Relaxed surfaces of CoSbS (Pca21)

Miller indices refer to the conventional cell with roughly a = 5.8 Å, b = 5.8 Å, c = 5.8 Å. A slab's termination, or an adsorbate's site, needn't be the most stable one. Unless it was free, the lattice is the bulk crystal's, which may come from another functional.

A (010) slab with CO added as an adsorbate (1 C, 8 Co, 1 O, 8 S and 8 Sb atoms), relaxed in r2SCAN+rVV10 with the first 16 atoms held:
26
Lattice="5.8229 0 0 0 5.8242 0 0 0 24.4901" pbc="T T F"
S 0.822 0.919 6.014
S 2.09 3.831 6.014
Co 2.728 0 6.649
Co 0.184 2.912 6.649
Sb 3.637 2.249 7.217
Sb 5.098 5.161 7.217
Sb 0.72 2.162 8.897
Sb 2.191 5.074 8.897
Co 3.019 2.868 9.672
Co 5.715 5.781 9.672
S 3.632 0.712 10.284
S 5.102 3.625 10.284
S 0.721 0.712 11.706
S 2.19 3.625 11.706
Co 0.107 2.868 12.318
Co 2.804 5.781 12.318
Sb 3.611 2.182 13.135
Sb 5.095 5.074 13.072
Sb 0.678 2.225 14.755
Sb 2.181 5.173 14.752
Co 5.631 5.793 15.328
Co 2.994 2.913 15.518
S 5.038 3.799 15.993
S 3.722 0.814 16.057
C 2.396 3.213 17.144
O 2.051 3.397 18.217

A (010) slab (8 Co, 8 S and 8 Sb atoms), relaxed in HSE06+D4 with the first 16 atoms held:
24
Lattice="5.8229 0 0 0 5.8242 0 0 0 24.4901" pbc="T T F"
S 0.822 0.919 6.014
S 2.09 3.831 6.014
Co 2.728 0 6.649
Co 0.184 2.912 6.649
Sb 3.637 2.249 7.217
Sb 5.098 5.161 7.217
Sb 0.72 2.162 8.897
Sb 2.191 5.074 8.897
Co 3.019 2.868 9.672
Co 5.715 5.781 9.672
S 3.632 0.712 10.284
S 5.102 3.625 10.284
S 0.721 0.712 11.706
S 2.19 3.625 11.706
Co 0.107 2.868 12.318
Co 2.804 5.781 12.318
Sb 3.627 2.17 13.072
Sb 5.107 5.082 13.072
Sb 0.719 2.272 14.719
Sb 2.193 5.184 14.719
Co 5.657 0.021 15.309
Co 3.077 2.933 15.309
S 3.716 0.917 15.915
S 5.018 3.829 15.915

A (010) slab with CO added as an adsorbate (1 C, 8 Co, 1 O, 8 S and 8 Sb atoms), relaxed in HSE06+D4 with the first 16 atoms held:
26
Lattice="5.8229 0 0 0 5.8242 0 0 0 24.4901" pbc="T T F"
S 0.822 0.919 6.014
S 2.09 3.831 6.014
Co 2.728 0 6.649
Co 0.184 2.912 6.649
Sb 3.637 2.249 7.217
Sb 5.098 5.161 7.217
Sb 0.72 2.162 8.897
Sb 2.191 5.074 8.897
Co 3.019 2.868 9.672
Co 5.715 5.781 9.672
S 3.632 0.712 10.284
S 5.102 3.625 10.284
S 0.721 0.712 11.706
S 2.19 3.625 11.706
Co 0.107 2.868 12.318
Co 2.804 5.781 12.318
Sb 3.609 2.188 13.108
Sb 5.099 5.08 13.052
Sb 0.681 2.238 14.71
Sb 2.185 5.17 14.703
Co 5.644 5.804 15.302
Co 2.995 2.915 15.454
S 5.039 3.792 15.928
S 3.703 0.813 15.985
C 2.404 3.212 17.092
O 2.06 3.387 18.156
